Relaxed structures: P-4m2 InGaAs2(001) [zincblende (100)] on P63/mmc Sc2O2S(0001)

6 cells of InGaAs2(001) on 10 of Sc2O2S(0001), with [1-10] along [1-100]; the film is strained by +4.6% and +0.7% in the plane and −2.6% along its normal. The learned potential PET-MAD placed the film on the substrate, for up to three pairs of terminations. DFT then relaxed up to 6 Å on each side of the interface, with the rest of the substrate held and the rest of the film rigid, and the same atoms of each slab alone.

The interface (48 As, 24 Ga, 24 In, 60 O, 30 S and 60 Sc atoms), relaxed in r2SCAN+rVV10:
246
Lattice="0 6.1096 0 -17.6369 0 0 0 0 53.76" pbc="T T F"
O -14.112 2.038 6.709
O -10.585 2.038 6.709
O -7.058 2.038 6.709
O -3.53 2.038 6.709
O -0.003 2.038 6.709
O -15.876 5.092 6.709
O -12.348 5.092 6.709
O -8.821 5.092 6.709
O -5.294 5.092 6.709
O -1.766 5.092 6.709
Sc -15.877 1.018 7.286
Sc -12.35 1.018 7.286
Sc -8.823 1.018 7.286
Sc -5.295 1.018 7.286
Sc -1.768 1.018 7.286
Sc -14.114 4.072 7.286
Sc -10.586 4.072 7.286
Sc -7.059 4.072 7.286
Sc -3.532 4.072 7.286
Sc -0.004 4.072 7.286
S -15.877 3.054 9.069
S -12.35 3.054 9.069
S -8.822 3.054 9.069
S -5.295 3.054 9.069
S -1.768 3.054 9.069
S -14.114 6.109 9.069
S -10.586 6.109 9.069
S -7.059 6.109 9.069
S -3.531 6.109 9.069
S -0.004 6.109 9.069
Sc -15.877 1.016 10.858
Sc -12.349 1.016 10.858
Sc -8.822 1.016 10.858
Sc -5.295 1.016 10.858
Sc -1.767 1.016 10.858
Sc -14.113 4.071 10.858
Sc -10.586 4.071 10.858
Sc -7.058 4.071 10.858
Sc -3.531 4.071 10.858
Sc -0.003 4.071 10.858
O -14.114 2.036 11.373
O -10.586 2.036 11.373
O -7.059 2.036 11.373
O -3.532 2.036 11.373
O -0.004 2.036 11.373
O -15.877 5.091 11.373
O -12.35 5.091 11.373
O -8.823 5.091 11.373
O -5.295 5.091 11.373
O -1.768 5.091 11.373
O -15.873 1.018 13.004
O -12.346 1.018 13.004
O -8.818 1.018 13.004
O -5.291 1.018 13.004
O -1.764 1.018 13.004
O -14.11 4.073 13.004
O -10.582 4.073 13.004
O -7.055 4.073 13.004
O -3.527 4.073 13.004
O 0 4.073 13.004
Sc -14.11 2.036 13.527
Sc -10.582 2.036 13.527
Sc -7.055 2.036 13.527
Sc -3.527 2.036 13.527
Sc 0 2.036 13.527
Sc -15.873 5.091 13.527
Sc -12.346 5.091 13.527
Sc -8.818 5.091 13.527
Sc -5.291 5.091 13.527
Sc -1.764 5.091 13.527
S -14.11 0 15.32
S -10.582 0 15.32
S -7.055 0 15.32
S -3.527 0 15.32
S 0 0 15.32
S -15.873 3.055 15.32
S -12.346 3.055 15.32
S -8.818 3.055 15.32
S -5.291 3.055 15.32
S -1.764 3.055 15.32
Sc -14.11 2.036 17.113
Sc -10.582 2.036 17.113
Sc -7.055 2.036 17.113
Sc -3.527 2.036 17.113
Sc 0 2.036 17.113
Sc -15.873 5.091 17.113
Sc -12.346 5.091 17.113
Sc -8.818 5.091 17.113
Sc -5.291 5.091 17.113
Sc -1.764 5.091 17.113
O -15.873 1.018 17.636
O -12.346 1.018 17.636
O -8.818 1.018 17.636
O -5.291 1.018 17.636
O -1.764 1.018 17.636
O -14.11 4.073 17.636
O -10.582 4.073 17.636
O -7.055 4.073 17.636
O -3.527 4.073 17.636
O 0 4.073 17.636
O -8.82 5.09 19.248
O -17.634 2.026 19.285
O -14.122 2.031 19.269
O -10.582 2.036 19.256
O -7.057 2.034 19.255
O -3.517 2.044 19.26
O -15.882 5.092 19.272
O -12.35 5.089 19.258
O -5.288 5.092 19.254
O -1.752 5.101 19.263
Sc -15.866 1.012 19.809
Sc -12.353 1.011 19.775
Sc -8.808 1.014 19.771
Sc -5.303 1.018 19.787
Sc -1.766 1.018 19.77
Sc -17.628 4.073 19.793
Sc -14.115 4.076 19.792
Sc -10.578 4.072 19.756
Sc -7.054 4.079 19.785
Sc -3.534 4.082 19.76
S -10.564 0.004 21.528
S -3.541 0.025 21.537
S -12.355 3.037 21.531
S -5.325 3.032 21.547
S -15.869 3.054 21.631
S -8.788 3.079 21.557
S -1.745 3.119 21.564
S -14.13 6.073 21.594
S -7.061 6.079 21.584
S -17.625 6.059 21.669
Sc -10.606 4.068 23.233
Sc -3.62 4.062 23.2
Sc -12.3 0.989 23.339
Sc -8.831 1.077 23.285
Sc -1.808 1.131 23.262
Sc -13.981 3.954 23.413
Sc -15.868 1.033 23.451
Sc -5.274 0.975 23.482
Sc -17.63 4.008 23.494
Sc -7.014 3.985 23.498
O -10.565 2.121 23.762
O -3.506 2.128 23.811
O -0.028 2.056 23.826
O -12.274 5.103 23.813
O -14.08 1.925 23.877
O -7.066 1.927 23.877
O -5.29 5.015 23.875
O -8.859 5.106 24.022
O -1.993 5.284 24.054
O -15.763 4.92 24.15
Ga -15.077 5.195 26.04
Ga -8.832 5.257 26.01
Ga -2.552 5.291 25.957
As -4.349 0.695 26.402
As -13.257 3.71 26.415
As -10.434 0.797 26.488
As -16.407 0.935 26.541
As -7.165 3.679 26.494
As -1.096 3.556 26.553
In -2.881 2.219 28.038
In -14.678 2.214 28.083
In -8.797 2.195 28.072
In -11.787 5.249 28.071
In -5.774 5.296 28.078
In -17.601 5.29 28.21
As -13.194 0.703 29.65
As -7.282 0.699 29.633
As -10.264 3.748 29.63
As -4.341 3.738 29.635
As -1.458 0.723 29.68
As -16.099 3.744 29.691
Ga -17.592 2.225 30.978
Ga -11.713 2.225 30.978
Ga -5.834 2.225 30.978
Ga -14.652 5.28 30.978
Ga -8.773 5.28 30.978
Ga -2.894 5.28 30.978
As -16.121 0.7 32.306
As -10.242 0.7 32.306
As -4.363 0.7 32.306
As -13.182 3.755 32.306
As -7.303 3.755 32.306
As -1.424 3.755 32.306
In -14.654 2.229 33.864
In -8.775 2.229 33.864
In -2.896 2.229 33.864
In -17.593 5.284 33.864
In -11.714 5.284 33.864
In -5.835 5.284 33.864
As -13.184 0.702 35.421
As -7.306 0.702 35.421
As -1.427 0.702 35.421
As -16.124 3.756 35.421
As -10.245 3.756 35.421
As -4.366 3.756 35.421
Ga -17.592 2.225 36.75
Ga -11.713 2.225 36.75
Ga -5.834 2.225 36.75
Ga -14.652 5.28 36.75
Ga -8.773 5.28 36.75
Ga -2.894 5.28 36.75
As -16.121 0.7 38.078
As -10.242 0.7 38.078
As -4.363 0.7 38.078
As -13.182 3.755 38.078
As -7.303 3.755 38.078
As -1.424 3.755 38.078
In -14.654 2.229 39.636
In -8.775 2.229 39.636
In -2.896 2.229 39.636
In -17.593 5.284 39.636
In -11.714 5.284 39.636
In -5.835 5.284 39.636
As -13.184 0.702 41.193
As -7.306 0.702 41.193
As -1.427 0.702 41.193
As -16.124 3.756 41.193
As -10.245 3.756 41.193
As -4.366 3.756 41.193
Ga -17.592 2.225 42.521
Ga -11.713 2.225 42.521
Ga -5.834 2.225 42.521
Ga -14.652 5.28 42.521
Ga -8.773 5.28 42.521
Ga -2.894 5.28 42.521
As -16.122 0.687 43.843
As -10.243 0.687 43.843
As -4.364 0.687 43.843
As -13.183 3.764 43.842
As -7.304 3.764 43.842
As -1.425 3.764 43.842
In -14.656 2.232 45.401
In -8.777 2.232 45.401
In -2.898 2.232 45.401
In -17.598 5.286 45.431
In -11.719 5.286 45.431
In -5.84 5.286 45.431
As -13.324 0.588 47.064
As -7.445 0.588 47.064
As -1.566 0.588 47.064
Ga -17.594 2.231 47.078
Ga -11.715 2.231 47.078
Ga -5.836 2.231 47.078
As -15.989 3.877 47.064
As -10.11 3.877 47.064
As -4.231 3.877 47.064

The strained slab of P-4m2 InGaAs2(001) [zincblende (100)] alone (48 As, 24 Ga and 24 In atoms), relaxed in r2SCAN+rVV10:
96
Lattice="0 6.1096 0 -17.6369 0 0 0 0 34.56" pbc="T T F"
As -16.262 0.803 6.95
As -10.383 0.803 6.95
As -4.504 0.803 6.949
As -13.058 3.625 6.95
As -7.179 3.625 6.95
As -1.3 3.625 6.95
Ga -14.661 5.268 6.93
Ga -8.781 5.268 6.93
Ga -2.903 5.268 6.93
In -14.66 2.214 8.602
In -8.78 2.213 8.602
In -2.902 2.213 8.602
In -17.6 5.269 8.627
In -11.72 5.269 8.627
In -5.842 5.269 8.627
As -13.19 0.695 10.186
As -7.311 0.695 10.186
As -1.432 0.695 10.186
As -16.131 3.732 10.186
As -10.251 3.732 10.186
As -4.372 3.732 10.186
Ga -17.599 2.213 11.507
Ga -11.72 2.213 11.507
Ga -5.841 2.213 11.507
Ga -14.659 5.267 11.507
Ga -8.78 5.267 11.507
Ga -2.901 5.267 11.507
As -16.128 0.688 12.835
As -10.249 0.688 12.835
As -4.37 0.688 12.835
As -13.189 3.742 12.835
As -7.31 3.742 12.835
As -1.431 3.742 12.835
In -14.661 2.217 14.393
In -8.782 2.217 14.393
In -2.903 2.217 14.393
In -17.6 5.272 14.393
In -11.721 5.272 14.393
In -5.842 5.272 14.393
As -13.191 0.689 15.95
As -7.312 0.689 15.95
As -1.434 0.689 15.95
As -16.131 3.744 15.95
As -10.252 3.744 15.95
As -4.373 3.744 15.95
Ga -17.599 2.213 17.278
Ga -11.72 2.213 17.278
Ga -5.841 2.213 17.278
Ga -14.659 5.267 17.278
Ga -8.78 5.267 17.278
Ga -2.901 5.267 17.278
As -16.128 0.688 18.606
As -10.249 0.688 18.606
As -4.37 0.688 18.606
As -13.189 3.742 18.606
As -7.31 3.742 18.606
As -1.431 3.742 18.606
In -14.661 2.217 20.164
In -8.782 2.217 20.164
In -2.903 2.217 20.164
In -17.6 5.272 20.164
In -11.721 5.272 20.164
In -5.842 5.272 20.164
As -13.191 0.689 21.722
As -7.312 0.689 21.722
As -1.434 0.689 21.722
As -16.131 3.744 21.722
As -10.252 3.744 21.722
As -4.373 3.744 21.722
Ga -17.599 2.213 23.05
Ga -11.72 2.213 23.05
Ga -5.841 2.213 23.05
Ga -14.659 5.267 23.05
Ga -8.78 5.267 23.05
Ga -2.901 5.267 23.05
As -16.129 0.674 24.372
As -10.25 0.674 24.372
As -4.371 0.674 24.372
As -13.19 3.752 24.371
As -7.311 3.752 24.371
As -1.432 3.752 24.371
In -14.663 2.219 25.93
In -8.784 2.219 25.93
In -2.905 2.219 25.93
In -17.605 5.274 25.96
In -11.726 5.274 25.96
In -5.847 5.274 25.96
As -13.331 0.576 27.592
As -7.452 0.576 27.592
As -1.573 0.576 27.592
Ga -17.601 2.218 27.607
Ga -11.722 2.218 27.607
Ga -5.843 2.218 27.607
As -15.996 3.865 27.593
As -10.117 3.865 27.593
As -4.238 3.865 27.593

The interface (48 As, 24 Ga, 24 In, 60 O, 30 S and 60 Sc atoms), relaxed in r2SCAN+rVV10:
246
Lattice="0 6.1096 0 -17.6369 0 0 0 0 53.76" pbc="T T F"
O -14.112 2.038 6.707
O -10.585 2.038 6.707
O -7.058 2.038 6.707
O -3.53 2.038 6.707
O -0.003 2.038 6.707
O -15.876 5.092 6.707
O -12.348 5.092 6.707
O -8.821 5.092 6.707
O -5.294 5.092 6.707
O -1.766 5.092 6.707
Sc -15.877 1.018 7.284
Sc -12.35 1.018 7.284
Sc -8.823 1.018 7.284
Sc -5.295 1.018 7.284
Sc -1.768 1.018 7.284
Sc -14.114 4.072 7.284
Sc -10.586 4.072 7.284
Sc -7.059 4.072 7.284
Sc -3.532 4.072 7.284
Sc -0.004 4.072 7.284
S -15.877 3.054 9.067
S -12.35 3.054 9.067
S -8.822 3.054 9.067
S -5.295 3.054 9.067
S -1.768 3.054 9.067
S -14.114 6.109 9.067
S -10.586 6.109 9.067
S -7.059 6.109 9.067
S -3.531 6.109 9.067
S -0.004 6.109 9.067
Sc -15.877 1.016 10.855
Sc -12.349 1.016 10.855
Sc -8.822 1.016 10.855
Sc -5.295 1.016 10.855
Sc -1.767 1.016 10.855
Sc -14.113 4.071 10.855
Sc -10.586 4.071 10.855
Sc -7.058 4.071 10.855
Sc -3.531 4.071 10.855
Sc -0.003 4.071 10.855
O -14.114 2.036 11.371
O -10.586 2.036 11.371
O -7.059 2.036 11.371
O -3.532 2.036 11.371
O -0.004 2.036 11.371
O -15.877 5.091 11.371
O -12.35 5.091 11.371
O -8.823 5.091 11.371
O -5.295 5.091 11.371
O -1.768 5.091 11.371
O -15.873 1.018 13.002
O -12.346 1.018 13.002
O -8.818 1.018 13.002
O -5.291 1.018 13.002
O -1.764 1.018 13.002
O -14.11 4.073 13.002
O -10.582 4.073 13.002
O -7.055 4.073 13.002
O -3.527 4.073 13.002
O 0 4.073 13.002
Sc -14.11 2.036 13.525
Sc -10.582 2.036 13.525
Sc -7.055 2.036 13.525
Sc -3.527 2.036 13.525
Sc 0 2.036 13.525
Sc -15.873 5.091 13.525
Sc -12.346 5.091 13.525
Sc -8.818 5.091 13.525
Sc -5.291 5.091 13.525
Sc -1.764 5.091 13.525
S -14.11 0 15.318
S -10.582 0 15.318
S -7.055 0 15.318
S -3.527 0 15.318
S 0 0 15.318
S -15.873 3.055 15.318
S -12.346 3.055 15.318
S -8.818 3.055 15.318
S -5.291 3.055 15.318
S -1.764 3.055 15.318
Sc -14.11 2.036 17.11
Sc -10.582 2.036 17.11
Sc -7.055 2.036 17.11
Sc -3.527 2.036 17.11
Sc 0 2.036 17.11
Sc -15.873 5.091 17.11
Sc -12.346 5.091 17.11
Sc -8.818 5.091 17.11
Sc -5.291 5.091 17.11
Sc -1.764 5.091 17.11
O -15.873 1.018 17.634
O -12.346 1.018 17.634
O -8.818 1.018 17.634
O -5.291 1.018 17.634
O -1.764 1.018 17.634
O -14.11 4.073 17.634
O -10.582 4.073 17.634
O -7.055 4.073 17.634
O -3.527 4.073 17.634
O 0 4.073 17.634
O -17.632 2.043 19.26
O -14.107 2.029 19.274
O -10.59 2.034 19.264
O -7.054 2.035 19.256
O -3.528 2.034 19.258
O -15.865 5.099 19.259
O -12.351 5.092 19.265
O -8.822 5.089 19.256
O -5.29 5.092 19.251
O -1.763 5.09 19.256
Sc -15.875 1.019 19.768
Sc -12.341 1.015 19.8
Sc -8.824 1.012 19.771
Sc -5.282 1.016 19.772
Sc -1.772 1.016 19.788
Sc -14.101 4.074 19.786
Sc -10.589 4.076 19.782
Sc -7.05 4.072 19.759
Sc -3.527 4.078 19.787
Sc -0.004 4.08 19.761
S -0.014 0.02 21.542
S -8.825 3.043 21.536
S -7.046 6.109 21.536
S -1.791 3.035 21.567
S -15.854 3.103 21.552
S -12.348 3.051 21.61
S -5.268 3.075 21.559
S -14.091 6.076 21.634
S -10.599 6.09 21.584
S -3.523 6.082 21.591
Sc -0.055 4.058 23.215
Sc -8.79 1.006 23.338
Sc -15.893 1.1 23.256
Sc -5.303 1.064 23.281
Sc -7.085 4.066 23.265
Sc -10.504 3.989 23.351
Sc -12.348 1.031 23.461
Sc -1.743 0.99 23.488
Sc -14.113 4.038 23.471
Sc -3.485 4.002 23.489
O -17.6 2.104 23.836
O -14.137 2.057 23.846
O -7.04 2.097 23.789
O -8.786 5.11 23.842
O -3.547 1.949 23.892
O -10.564 1.969 23.892
O -1.733 5.033 23.909
O -5.322 5.094 23.985
O -16.008 5.224 23.989
O -12.264 4.97 24.075
In -16.751 5.343 26.175
In -5.24 5.297 26.249
In -11.323 5.219 26.257
As -0.968 0.91 26.617
As -9.446 3.563 26.65
As -12.833 1.042 26.719
As -6.955 0.956 26.73
As -3.458 3.582 26.674
As -15.123 3.527 26.753
Ga -5.204 2.241 28.083
Ga -16.948 2.272 28.056
Ga -11.07 2.255 28.09
Ga -8.179 5.295 28.093
Ga -2.222 5.322 28.059
Ga -14.022 5.333 28.16
As -9.619 0.731 29.448
As -3.71 0.725 29.427
As -6.66 3.792 29.434
As -0.763 3.796 29.424
As -15.512 0.746 29.451
As -12.519 3.8 29.457
In -14.009 2.264 30.992
In -8.13 2.264 30.992
In -2.251 2.264 30.992
In -16.949 5.319 30.992
In -11.07 5.319 30.992
In -5.191 5.319 30.992
As -12.54 0.736 32.55
As -6.661 0.736 32.55
As -0.782 0.736 32.55
As -15.479 3.791 32.55
As -9.6 3.791 32.55
As -3.721 3.791 32.55
Ga -16.947 2.26 33.878
Ga -11.068 2.26 33.878
Ga -5.189 2.26 33.878
Ga -14.008 5.314 33.878
Ga -8.129 5.314 33.878
Ga -2.249 5.314 33.878
As -15.476 0.735 35.206
As -9.598 0.735 35.206
As -3.719 0.735 35.206
As -12.537 3.789 35.206
As -6.658 3.789 35.206
As -0.779 3.789 35.206
In -14.009 2.264 36.764
In -8.13 2.264 36.764
In -2.251 2.264 36.764
In -16.949 5.319 36.764
In -11.07 5.319 36.764
In -5.191 5.319 36.764
As -12.54 0.736 38.322
As -6.661 0.736 38.322
As -0.782 0.736 38.322
As -15.479 3.791 38.322
As -9.6 3.791 38.322
As -3.721 3.791 38.322
Ga -16.947 2.26 39.65
Ga -11.068 2.26 39.65
Ga -5.189 2.26 39.65
Ga -14.008 5.314 39.65
Ga -8.129 5.314 39.65
Ga -2.249 5.314 39.65
As -15.476 0.735 40.978
As -9.598 0.735 40.978
As -3.719 0.735 40.978
As -12.537 3.789 40.978
As -6.658 3.789 40.978
As -0.779 3.789 40.978
In -14.009 2.264 42.536
In -8.13 2.264 42.536
In -2.251 2.264 42.536
In -16.949 5.319 42.536
In -11.07 5.319 42.536
In -5.191 5.319 42.536
As -12.549 0.742 44.087
As -6.67 0.742 44.087
As -0.791 0.742 44.087
As -15.466 3.788 44.088
As -9.587 3.788 44.088
As -3.708 3.788 44.088
Ga -16.951 2.267 45.437
Ga -11.072 2.267 45.437
Ga -5.193 2.267 45.437
Ga -14.011 5.325 45.459
Ga -8.132 5.325 45.459
Ga -2.253 5.325 45.459
As -15.741 0.5 46.865
As -9.862 0.5 46.865
As -3.983 0.5 46.865
As -12.274 4.045 46.865
As -6.395 4.045 46.865
As -0.516 4.045 46.865
In -14.007 2.273 47.075
In -8.128 2.273 47.075
In -2.249 2.273 47.075

The strained slab of P-4m2 InGaAs2(001) [zincblende (100)] alone (48 As, 24 Ga and 24 In atoms), relaxed in r2SCAN+rVV10:
96
Lattice="0 6.1096 0 -17.6369 0 0 0 0 34.56" pbc="T T F"
In -16.947 5.308 6.892
In -11.068 5.308 6.896
In -5.19 5.306 6.892
As -12.796 0.967 7.173
As -6.917 0.964 7.167
As -1.037 0.967 7.168
As -15.219 3.541 7.167
As -9.338 3.542 7.172
As -3.461 3.538 7.17
Ga -16.945 2.254 8.581
Ga -11.066 2.255 8.584
Ga -5.189 2.25 8.582
Ga -14.008 5.308 8.604
Ga -8.126 5.309 8.607
Ga -2.248 5.308 8.602
As -15.483 0.727 9.953
As -9.604 0.727 9.954
As -3.724 0.725 9.953
As -12.529 3.783 9.954
As -6.648 3.781 9.954
As -0.771 3.783 9.953
In -14.006 2.256 11.506
In -8.127 2.256 11.506
In -2.248 2.256 11.506
In -16.946 5.311 11.506
In -11.067 5.311 11.506
In -5.188 5.311 11.506
As -12.537 0.728 13.064
As -6.658 0.728 13.064
As -0.779 0.728 13.064
As -15.476 3.783 13.064
As -9.597 3.783 13.064
As -3.718 3.783 13.064
Ga -16.944 2.251 14.392
Ga -11.065 2.251 14.392
Ga -5.186 2.251 14.392
Ga -14.005 5.306 14.392
Ga -8.126 5.306 14.392
Ga -2.247 5.306 14.392
As -15.473 0.726 15.72
As -9.595 0.726 15.72
As -3.716 0.726 15.72
As -12.534 3.781 15.72
As -6.655 3.781 15.72
As -0.776 3.781 15.72
In -14.006 2.256 17.278
In -8.127 2.256 17.278
In -2.248 2.256 17.278
In -16.946 5.311 17.278
In -11.067 5.311 17.278
In -5.188 5.311 17.278
As -12.537 0.728 18.835
As -6.658 0.728 18.835
As -0.779 0.728 18.835
As -15.476 3.783 18.835
As -9.597 3.783 18.835
As -3.718 3.783 18.835
Ga -16.944 2.251 20.164
Ga -11.065 2.251 20.164
Ga -5.186 2.251 20.164
Ga -14.005 5.306 20.164
Ga -8.126 5.306 20.164
Ga -2.247 5.306 20.164
As -15.473 0.726 21.492
As -9.595 0.726 21.492
As -3.716 0.726 21.492
As -12.534 3.781 21.492
As -6.655 3.781 21.492
As -0.776 3.781 21.492
In -14.006 2.256 23.05
In -8.127 2.256 23.05
In -2.248 2.256 23.05
In -16.946 5.311 23.05
In -11.067 5.311 23.05
In -5.188 5.311 23.05
As -12.546 0.734 24.601
As -6.668 0.734 24.601
As -0.788 0.734 24.601
As -15.463 3.779 24.602
As -9.584 3.779 24.602
As -3.705 3.779 24.602
Ga -16.948 2.259 25.951
Ga -11.069 2.259 25.951
Ga -5.19 2.259 25.951
Ga -14.008 5.317 25.973
Ga -8.129 5.317 25.973
Ga -2.25 5.317 25.973
As -15.738 0.492 27.378
As -9.859 0.492 27.378
As -3.98 0.492 27.378
As -12.271 4.037 27.379
As -6.392 4.037 27.379
As -0.513 4.037 27.379
In -14.004 2.265 27.588
In -8.125 2.265 27.588
In -2.246 2.265 27.588
